Relaxed surfaces of Ti3BN2Pd2Au (P3m1)

Miller indices refer to the conventional cell with roughly a = 3.0 Å, c = 28.6 Å. A slab's termination, or an adsorbate's site, needn't be the most stable one. Unless it was free, the lattice is the bulk crystal's, which may come from another functional.

A (0001) slab (2 Au, 2 B, 4 N, 4 Pd and 6 Ti atoms), relaxed in r2SCAN with the first 14 atoms held:
18
Lattice="2.9557 0 0 -1.4779 2.5597 0 0 0 40.7776" pbc="T T F"
Pd 1.478 0.853 11.802
Ti 0 0 13.856
B 0 1.706 15.411
B 1.478 0.853 15.47
Ti 0 0 17.084
N 0 1.706 18.368
Ti 1.478 0.853 19.582
N 0 0 20.803
Ti 0 1.706 22.034
N 1.478 0.853 23.281
Ti 0 0 24.532
N 0 1.706 25.756
Ti 1.478 0.853 26.92
Pd 0 0 28.98
Au 0 0 7.33
Pd 0 1.706 9.568
Pd 0 1.706 31.209
Au 1.478 0.853 33.445

A (0001) slab with F added as an adsorbate (6 Au, 6 B, 1 F, 12 N, 12 Pd and 18 Ti atoms), relaxed in r2SCAN with the first 48 atoms held:
55
Lattice="0 5.1195 0 -4.4336 2.5597 0 0 0 40.7776" pbc="T T F"
Au 0 0 6.08
Au -1.478 2.56 6.08
Au -2.956 5.119 6.08
Pd -2.956 1.706 8.318
Pd 0 1.706 8.318
Pd -1.478 4.266 8.318
Pd -1.478 0.853 10.552
Pd -2.956 3.413 10.552
Pd 0 3.413 10.552
Ti 0 0 12.606
Ti -1.478 2.56 12.606
Ti -2.956 5.119 12.606
B -1.478 0.853 14.22
B -2.956 1.706 14.161
B 0 1.706 14.161
B -2.956 3.413 14.22
B 0 3.413 14.22
B -1.478 4.266 14.161
Ti 0 0 15.834
Ti -1.478 2.56 15.834
Ti -2.956 5.119 15.834
N -2.956 1.706 17.118
N 0 1.706 17.118
N -1.478 4.266 17.118
Ti -1.478 0.853 18.332
Ti -2.956 3.413 18.332
Ti 0 3.413 18.332
N 0 0 19.553
N -1.478 2.56 19.553
N -2.956 5.119 19.553
Ti -2.956 1.706 20.784
Ti 0 1.706 20.784
Ti -1.478 4.266 20.784
N -1.478 0.853 22.031
N -2.956 3.413 22.031
N 0 3.413 22.031
Ti 0 0 23.282
Ti -1.478 2.56 23.282
Ti -2.956 5.119 23.282
N -2.956 1.706 24.506
N 0 1.706 24.506
N -1.478 4.266 24.506
Ti -1.478 0.853 25.67
Ti -2.956 3.413 25.67
Ti 0 3.413 25.67
Pd 0 0 27.73
Pd -1.478 2.56 27.73
Pd -2.956 5.119 27.73
Pd -2.967 1.713 29.951
Pd -4.433 4.253 29.951
Pd -1.466 4.272 29.951
Au -1.599 0.923 32.17
Au -2.833 3.483 32.172
Au -4.433 5.832 32.172
F -4.433 2.559 33.614

A (0001) slab with F added as an adsorbate (6 Au, 6 B, 1 F, 12 N, 12 Pd and 18 Ti atoms), relaxed in r2SCAN with the first 48 atoms held:
55
Lattice="0 5.1195 0 -4.4336 2.5597 0 0 0 40.7776" pbc="T T F"
Au -1.478 0.853 6.082
Au -2.956 3.413 6.082
Au 0 3.413 6.082
Pd -2.956 1.706 8.318
Pd 0 1.706 8.318
Pd -1.478 4.266 8.318
Pd 0 0 10.547
Pd -1.478 2.56 10.547
Pd -2.956 5.119 10.547
Ti -1.478 0.853 12.608
Ti -2.956 3.413 12.608
Ti 0 3.413 12.608
N -2.956 1.706 13.771
N 0 1.706 13.771
N -1.478 4.266 13.771
Ti 0 0 14.996
Ti -1.478 2.56 14.996
Ti -2.956 5.119 14.996
N -1.478 0.853 16.247
N -2.956 3.413 16.247
N 0 3.413 16.247
Ti -2.956 1.706 17.493
Ti 0 1.706 17.493
Ti -1.478 4.266 17.493
N 0 0 18.724
N -1.478 2.56 18.724
N -2.956 5.119 18.724
Ti -1.478 0.853 19.946
Ti -2.956 3.413 19.946
Ti 0 3.413 19.946
N -2.956 1.706 21.159
N 0 1.706 21.159
N -1.478 4.266 21.159
Ti 0 0 22.444
Ti -1.478 2.56 22.444
Ti -2.956 5.119 22.444
B -1.478 0.853 24.058
B -2.956 1.706 24.117
B 0 1.706 24.117
B -2.956 3.413 24.058
B 0 3.413 24.058
B -1.478 4.266 24.117
Ti 0 0 25.672
Ti -1.478 2.56 25.672
Ti -2.956 5.119 25.672
Pd -1.478 0.853 27.726
Pd -2.956 3.413 27.726
Pd 0 3.413 27.726
Pd -0.001 1.716 29.952
Pd -1.471 4.262 29.952
Pd -2.965 6.822 29.952
Au -0.001 0.141 32.173
Au -1.6 2.491 32.173
Au -2.836 5.05 32.173
F -4.433 5.972 33.614

A (0001) slab with F added as an adsorbate (6 Au, 6 B, 1 F, 12 N, 12 Pd and 18 Ti atoms), relaxed in r2SCAN with the first 48 atoms held:
55
Lattice="0 5.1195 0 -4.4336 2.5597 0 0 0 40.7776" pbc="T T F"
Au 0 0 6.08
Au -1.478 2.56 6.08
Au -2.956 5.119 6.08
Pd -2.956 1.706 8.318
Pd 0 1.706 8.318
Pd -1.478 4.266 8.318
Pd -1.478 0.853 10.552
Pd -2.956 3.413 10.552
Pd 0 3.413 10.552
Ti 0 0 12.606
Ti -1.478 2.56 12.606
Ti -2.956 5.119 12.606
B -1.478 0.853 14.22
B -2.956 1.706 14.161
B 0 1.706 14.161
B -2.956 3.413 14.22
B 0 3.413 14.22
B -1.478 4.266 14.161
Ti 0 0 15.834
Ti -1.478 2.56 15.834
Ti -2.956 5.119 15.834
N -2.956 1.706 17.118
N 0 1.706 17.118
N -1.478 4.266 17.118
Ti -1.478 0.853 18.332
Ti -2.956 3.413 18.332
Ti 0 3.413 18.332
N 0 0 19.553
N -1.478 2.56 19.553
N -2.956 5.119 19.553
Ti -2.956 1.706 20.784
Ti 0 1.706 20.784
Ti -1.478 4.266 20.784
N -1.478 0.853 22.031
N -2.956 3.413 22.031
N 0 3.413 22.031
Ti 0 0 23.282
Ti -1.478 2.56 23.282
Ti -2.956 5.119 23.282
N -2.956 1.706 24.506
N 0 1.706 24.506
N -1.478 4.266 24.506
Ti -1.478 0.853 25.67
Ti -2.956 3.413 25.67
Ti 0 3.413 25.67
Pd 0 0 27.73
Pd -1.478 2.56 27.73
Pd -2.956 5.119 27.73
Pd 0 1.706 29.944
Pd -1.478 4.266 29.944
Pd -2.956 1.706 29.968
Au -1.409 0.813 32.185
Au -0.069 3.373 32.185
Au -2.956 3.493 32.185
F -2.956 1.706 33.738

A (0001) slab with F added as an adsorbate (6 Au, 6 B, 1 F, 12 N, 12 Pd and 18 Ti atoms), relaxed in r2SCAN with the first 48 atoms held:
55
Lattice="0 5.1195 0 -4.4336 2.5597 0 0 0 40.7776" pbc="T T F"
Au 0 0 6.08
Au -1.478 2.56 6.08
Au -2.956 5.119 6.08
Pd -2.956 1.706 8.318
Pd 0 1.706 8.318
Pd -1.478 4.266 8.318
Pd -1.478 0.853 10.552
Pd -2.956 3.413 10.552
Pd 0 3.413 10.552
Ti 0 0 12.606
Ti -1.478 2.56 12.606
Ti -2.956 5.119 12.606
B -1.478 0.853 14.22
B -2.956 1.706 14.161
B 0 1.706 14.161
B -2.956 3.413 14.22
B 0 3.413 14.22
B -1.478 4.266 14.161
Ti 0 0 15.834
Ti -1.478 2.56 15.834
Ti -2.956 5.119 15.834
N -2.956 1.706 17.118
N 0 1.706 17.118
N -1.478 4.266 17.118
Ti -1.478 0.853 18.332
Ti -2.956 3.413 18.332
Ti 0 3.413 18.332
N 0 0 19.553
N -1.478 2.56 19.553
N -2.956 5.119 19.553
Ti -2.956 1.706 20.784
Ti 0 1.706 20.784
Ti -1.478 4.266 20.784
N -1.478 0.853 22.031
N -2.956 3.413 22.031
N 0 3.413 22.031
Ti 0 0 23.282
Ti -1.478 2.56 23.282
Ti -2.956 5.119 23.282
N -2.956 1.706 24.506
N 0 1.706 24.506
N -1.478 4.266 24.506
Ti -1.478 0.853 25.67
Ti -2.956 3.413 25.67
Ti 0 3.413 25.67
Pd 0 0 27.73
Pd -1.478 2.56 27.73
Pd -2.956 5.119 27.73
Pd -2.956 1.743 29.949
Pd -4.402 4.248 29.949
Pd -1.51 4.248 29.949
Au -1.478 0.853 32.15
Au -2.956 3.413 32.207
Au 0 3.413 32.15
F -2.956 3.413 34.213
